Relaxed structures: R-3c Al2O3(01-12) on Pnma BaI2(001)

4 cells of Al2O3(01-12) on 2 of BaI2(001), with [4-1-3-1] along [1-10]; the film is strained by +1.4% and −4.6% in the plane and +1.7% along its normal. The learned potential PET-MAD placed the film on the substrate, for up to three pairs of terminations. DFT then relaxed up to 6 Å on each side of the interface, with the rest of the substrate held and the rest of the film rigid, and the same atoms of each slab alone.

The interface (80 Al, 16 Ba, 32 I and 120 O atoms), relaxed in r2SCAN+rVV10:
248
Lattice="5.2851 8.8954 0 -5.2851 8.8954 0 0 0 51.2" pbc="T T F"
I -1.33 8.767 6.657
I 3.955 8.767 6.657
I 1.316 3.152 7.465
Ba -3.974 6.72 7.515
Ba 1.312 6.72 7.515
I 1.316 12.047 7.465
I -1.331 5.596 9.322
I -1.331 14.492 9.322
Ba -1.334 11.037 9.618
Ba 3.952 11.037 9.618
I -3.967 8.65 10.363
I 1.318 8.65 10.363
I 1.321 4.21 12.057
I 1.321 13.105 12.057
Ba -1.321 6.655 12.573
Ba -1.321 15.551 12.573
I -1.321 10.17 13.106
I 3.964 10.17 13.106
I -3.964 7.62 14.601
I 1.321 7.62 14.601
Ba 1.321 2.24 15.134
Ba 1.321 11.135 15.134
I -1.321 4.686 15.65
I -1.321 13.581 15.65
I -1.321 9.133 17.405
I 3.964 9.133 17.405
Ba -3.964 6.688 17.921
Ba 1.321 6.688 17.921
I 1.321 3.173 18.453
I 1.321 12.068 18.453
I -1.321 5.723 19.949
I -1.321 14.618 19.949
Ba -1.321 11.103 20.482
Ba 3.964 11.103 20.482
I -3.964 8.657 20.998
I 1.321 8.657 20.998
I 1.348 13.07 22.613
I 1.338 4.307 22.692
Ba -1.272 6.726 23.251
Ba -1.197 15.557 23.328
I 4.138 10.096 23.748
I -1.458 10.043 23.815
Ba 1.391 10.974 25.516
I 1.561 7.531 25.625
Ba 1.225 2.598 25.841
I -4.038 7.657 25.843
I -1.595 4.607 25.937
I -1.244 13.264 25.978
O 0.596 4.15 28.247
O 1.826 10.897 28.178
O -2.751 11.248 28.224
O -0.054 6.816 28.336
O 3.871 9.084 28.263
O 1.241 13.502 28.29
O -2.086 8.645 28.353
O -0.793 15.342 28.354
Al 0.956 15.279 28.542
Al -0.872 5.293 28.554
Al 3.076 7.553 28.626
Al 2.312 4.148 28.701
Al -0.386 8.535 28.726
Al 3.541 10.795 28.727
Al 0.429 12.04 28.745
Al -3.48 9.731 28.767
O -2.477 6.163 29.245
O 0.156 1.714 29.269
O -1.622 3.671 29.253
O 2.331 5.916 29.27
O -4.269 8.136 29.305
O 1.466 8.412 29.282
O -0.307 10.37 29.264
O -1.174 12.829 29.325
Al 0.157 3.417 30.035
Al 0.836 6.739 30.035
Al 4.803 8.977 30.03
Al 2.165 13.483 30.022
Al -1.139 14.58 30.046
Al -2.486 7.812 30.061
Al 1.441 10.066 30.078
Al -1.789 11.217 30.083
O -0.135 5.268 30.441
O 1.942 3.488 30.454
O 3.796 7.552 30.468
O -0.715 7.946 30.491
O -2.776 9.766 30.49
O 3.222 10.19 30.456
O 1.198 11.969 30.453
O 0.629 14.628 30.462
O 0.067 0.499 31.769
O -0.49 3.135 31.769
O -2.564 4.943 31.77
O 1.389 7.161 31.776
O -3.134 7.59 31.784
O 0.816 9.815 31.783
O -1.237 11.617 31.79
O -1.811 14.267 31.771
Al -0.783 5.005 32.133
Al 3.171 7.237 32.147
Al 3.823 10.564 32.148
Al -2.784 12.796 32.15
Al 1.178 15.01 32.145
Al -0.142 8.331 32.164
Al -3.434 9.456 32.16
Al 0.544 11.69 32.157
O 1.01 4.75 32.883
O -0.791 6.701 32.891
O 3.169 8.937 32.885
O -1.632 9.199 32.895
O -3.432 11.158 32.887
O 2.33 11.423 32.883
O 0.533 13.38 32.889
O -0.312 15.873 32.887
Al 0.361 3.122 33.611
Al 1.003 6.451 33.609
Al -2.282 7.569 33.611
Al 4.967 8.674 33.609
Al 1.682 9.793 33.611
Al -1.639 10.898 33.609
Al 2.324 13.122 33.609
Al -0.96 14.241 33.611
O -0.615 1.648 33.964
O -1.175 4.299 33.959
O -3.258 6.096 33.964
O 2.788 6.523 33.959
O 0.706 8.319 33.964
O -3.818 8.747 33.959
O 0.146 10.97 33.959
O -1.936 12.767 33.964
O 0.915 3.522 35.325
O 0.353 6.173 35.32
O -1.727 7.969 35.325
O 4.317 8.396 35.32
O 2.237 10.193 35.325
O -2.289 10.62 35.32
O 1.674 12.844 35.32
O -0.406 14.641 35.325
Al -0.621 4.698 35.674
Al 3.343 6.922 35.674
Al 0.059 8.041 35.675
Al -3.264 9.146 35.674
Al 4.023 10.265 35.675
Al 0.7 11.37 35.674
Al -2.584 12.488 35.675
Al 1.38 14.712 35.675
O 0.532 1.11 36.406
O -1.271 3.067 36.407
O 2.693 5.291 36.407
O -2.111 5.558 36.406
O -3.914 7.515 36.407
O 1.853 7.782 36.406
O 0.05 9.739 36.407
O -0.789 12.229 36.406
Al 0.525 2.808 37.139
Al 1.204 6.151 37.142
Al -2.118 7.256 37.139
Al 1.846 9.48 37.139
Al -1.439 10.599 37.142
Al 2.525 12.822 37.142
Al -0.797 13.928 37.139
Al -0.118 17.27 37.142
O 0.228 4.677 37.494
O -0.333 7.328 37.489
O -2.415 9.125 37.494
O 3.631 9.552 37.489
O 1.549 11.349 37.494
O -2.975 11.776 37.489
O 0.989 14 37.489
O -1.094 15.796 37.494
O -0.125 2.53 38.85
O -2.206 4.327 38.856
O 1.758 6.551 38.856
O -2.768 6.978 38.85
O -4.848 8.775 38.856
O 1.196 9.202 38.85
O -0.885 10.999 38.856
O -1.447 13.65 38.85
Al -0.42 4.399 39.205
Al 3.544 6.622 39.205
Al 0.222 7.728 39.204
Al -3.062 8.846 39.205
Al 4.185 9.951 39.204
Al 0.901 11.07 39.205
Al -2.421 12.175 39.204
Al 1.543 14.399 39.204
O 1.375 4.139 39.936
O -0.428 6.097 39.938
O 3.535 8.321 39.938
O -1.268 8.587 39.936
O -3.071 10.545 39.938
O 2.696 10.811 39.936
O 0.893 12.768 39.938
O 0.053 15.259 39.936
Al 0.724 2.511 40.669
Al 1.367 5.838 40.669
Al -1.919 6.959 40.669
Al 2.045 9.183 40.669
Al -1.275 10.286 40.669
Al 2.688 12.51 40.669
Al -0.597 13.63 40.669
Al 0.046 16.958 40.669
O -0.24 1.034 41.044
O -0.814 3.68 41.04
O -2.883 5.482 41.044
O 3.15 5.904 41.04
O 1.081 7.706 41.044
O -3.457 8.128 41.04
O 0.507 10.352 41.04
O -1.561 12.154 41.044
O 1.298 2.9 42.351
O 0.722 5.542 42.35
O -1.345 7.348 42.351
O 2.619 9.571 42.351
O -1.921 9.99 42.35
O 2.043 12.214 42.35
O -0.023 14.019 42.351
O -0.6 16.662 42.35
Al -0.272 4.079 42.779
Al 3.692 6.302 42.779
Al 0.438 7.446 42.772
Al -2.914 8.526 42.779
Al 4.402 9.67 42.772
Al 1.049 10.75 42.779
Al -2.204 11.894 42.772
Al 1.76 14.118 42.772
O -0.897 2.46 43.547
O -3.539 6.908 43.547
O 0.425 9.132 43.547
O -2.218 13.58 43.547
O -1.747 4.938 43.564
O 2.216 7.162 43.564
O -4.39 9.386 43.564
O -0.426 11.61 43.564
Al 0.986 2.291 44.115
Al 1.427 5.519 44.116
Al -1.657 6.738 44.115
Al 2.307 8.962 44.115
Al -1.215 9.967 44.116
Al 2.749 12.191 44.116
Al -0.336 13.41 44.115
Al 0.106 16.639 44.116
O 0.653 4.012 44.547
O 0.054 6.653 44.518
O -1.989 8.46 44.547
O 4.018 8.877 44.518
O 1.975 10.683 44.547
O -2.588 11.1 44.518
O 1.376 13.324 44.518
O -0.668 15.131 44.547

The strained slab of R-3c Al2O3(01-12) alone (80 Al and 120 O atoms), relaxed in r2SCAN+rVV10:
200
Lattice="5.2851 8.8954 0 -5.2851 8.8954 0 0 0 30.24" pbc="T T F"
O 0.532 4.2 7.013
O -0.067 6.838 6.986
O -2.111 8.648 7.013
O 3.897 9.062 6.986
O 1.853 10.871 7.013
O -2.709 11.286 6.986
O 1.254 13.51 6.986
O -0.79 15.319 7.013
Al 2.243 4.115 7.411
Al -0.847 5.334 7.412
Al 3.117 7.558 7.412
Al -0.4 8.563 7.411
Al -3.489 9.782 7.412
Al 3.564 10.787 7.411
Al 0.475 12.006 7.412
Al 0.921 15.235 7.411
O 0.16 1.722 7.986
O -1.631 3.69 7.971
O 2.333 5.913 7.971
O -2.483 6.169 7.986
O -4.274 8.137 7.97
O 1.481 8.393 7.986
O -0.31 10.361 7.97
O -1.161 12.841 7.986
Al 0.853 6.775 8.748
Al 4.817 8.999 8.748
Al -1.79 11.223 8.748
Al 2.174 13.447 8.748
Al 0.147 3.411 8.754
Al -2.495 7.858 8.754
Al 1.468 10.082 8.754
Al -1.174 14.53 8.754
O 1.928 3.51 9.176
O -0.141 5.314 9.177
O 3.822 7.538 9.177
O -0.714 7.957 9.176
O -2.784 9.762 9.177
O 3.25 10.181 9.176
O 1.18 11.985 9.177
O 0.607 14.629 9.176
O 0.076 0.5 10.483
O -0.495 3.147 10.48
O -2.566 4.948 10.483
O 1.397 7.172 10.483
O -3.138 7.594 10.48
O 0.826 9.818 10.48
O -1.245 11.619 10.483
O -1.817 14.266 10.48
Al -0.785 5.015 10.86
Al 3.179 7.239 10.86
Al -0.141 8.343 10.861
Al -3.428 9.462 10.86
Al 3.823 10.567 10.861
Al 0.536 11.686 10.86
Al -2.783 12.791 10.861
Al 1.181 15.015 10.861
O 1.01 4.755 11.594
O -0.79 6.713 11.595
O 3.173 8.937 11.595
O -1.633 9.203 11.594
O -3.433 11.16 11.595
O 2.331 11.427 11.594
O 0.531 13.384 11.595
O -0.311 15.875 11.594
Al 0.362 3.125 12.319
Al 1.005 6.454 12.316
Al -2.28 7.573 12.319
Al 4.968 8.678 12.316
Al 1.683 9.797 12.319
Al -1.638 10.902 12.316
Al 2.326 13.126 12.316
Al -0.959 14.244 12.319
O -0.614 1.651 12.672
O -1.174 4.303 12.667
O -3.256 6.099 12.672
O 2.79 6.526 12.667
O 0.708 8.323 12.672
O -3.817 8.75 12.667
O 0.147 10.974 12.667
O -1.935 12.771 12.672
O 0.917 3.525 14.033
O 0.354 6.176 14.027
O -1.726 7.973 14.033
O 4.318 8.4 14.027
O 2.238 10.197 14.033
O -2.288 10.624 14.027
O 1.676 12.848 14.027
O -0.405 14.645 14.033
Al -0.62 4.702 14.381
Al 3.344 6.926 14.381
Al 0.06 8.044 14.382
Al -3.262 9.15 14.381
Al 4.024 10.268 14.382
Al 0.701 11.373 14.381
Al -2.583 12.492 14.382
Al 1.381 14.716 14.382
O 0.533 1.114 15.114
O -1.27 3.071 15.115
O 2.694 5.295 15.115
O -2.109 5.561 15.114
O -3.912 7.519 15.115
O 1.855 7.785 15.114
O 0.051 9.743 15.115
O -0.788 12.233 15.114
Al 0.526 2.812 15.847
Al 1.205 6.154 15.85
Al -2.117 7.26 15.847
Al 1.847 9.483 15.847
Al -1.438 10.602 15.85
Al 2.526 12.826 15.85
Al -0.795 13.931 15.847
Al -0.117 17.274 15.85
O 0.229 4.681 16.202
O -0.331 7.332 16.197
O -2.414 9.129 16.202
O 3.633 9.556 16.197
O 1.55 11.352 16.202
O -2.974 11.78 16.197
O 0.99 14.003 16.197
O -1.092 15.8 16.202
O -0.124 2.534 17.558
O -2.205 4.331 17.563
O 1.759 6.555 17.563
O -2.767 6.982 17.558
O -4.847 8.778 17.563
O 1.197 9.206 17.558
O -0.883 11.002 17.563
O -1.445 13.653 17.558
Al -0.419 4.402 17.913
Al 3.545 6.626 17.913
Al 0.223 7.731 17.912
Al -3.061 8.85 17.913
Al 4.187 9.955 17.912
Al 0.903 11.074 17.913
Al -2.42 12.179 17.912
Al 1.544 14.403 17.912
O 1.376 4.143 18.644
O -0.427 6.101 18.645
O 3.537 8.324 18.645
O -1.267 8.591 18.644
O -3.07 10.548 18.645
O 2.697 10.815 18.644
O 0.894 12.772 18.645
O 0.055 15.262 18.644
Al 0.725 2.515 19.377
Al 1.368 5.842 19.377
Al -1.917 6.962 19.377
Al 2.046 9.186 19.377
Al -1.274 10.29 19.377
Al 2.69 12.514 19.377
Al -0.596 13.634 19.377
Al 0.047 16.961 19.377
O -0.813 3.684 19.748
O 3.151 5.908 19.748
O -3.455 8.132 19.748
O 0.508 10.356 19.748
O -0.239 1.038 19.752
O -2.881 5.486 19.752
O 1.083 7.71 19.752
O -1.56 12.157 19.752
O 1.299 2.903 21.059
O 0.723 5.546 21.058
O -1.343 7.351 21.059
O 2.62 9.575 21.059
O -1.92 9.994 21.058
O 2.044 12.217 21.058
O -0.022 14.023 21.059
O -0.598 16.665 21.058
Al -0.271 4.082 21.486
Al 3.693 6.306 21.486
Al 0.44 7.45 21.48
Al -2.913 8.53 21.486
Al 4.403 9.674 21.48
Al 1.051 10.754 21.486
Al -2.203 11.898 21.48
Al 1.761 14.121 21.48
O -0.895 2.464 22.254
O -1.746 4.942 22.271
O -3.538 6.912 22.254
O 2.218 7.165 22.271
O 0.426 9.136 22.254
O -4.389 9.389 22.271
O -0.425 11.613 22.271
O -2.217 13.583 22.254
Al 0.987 2.294 22.823
Al 1.429 5.523 22.823
Al -1.656 6.742 22.823
Al 2.308 8.966 22.823
Al -1.214 9.971 22.823
Al 2.75 12.194 22.823
Al -0.334 13.413 22.823
Al 0.107 16.642 22.823
O 0.055 6.656 23.225
O 4.019 8.88 23.225
O -2.587 11.104 23.225
O 1.377 13.328 23.225
O 0.655 4.016 23.255
O -1.988 8.463 23.255
O 1.976 10.687 23.255
O -0.667 15.135 23.255
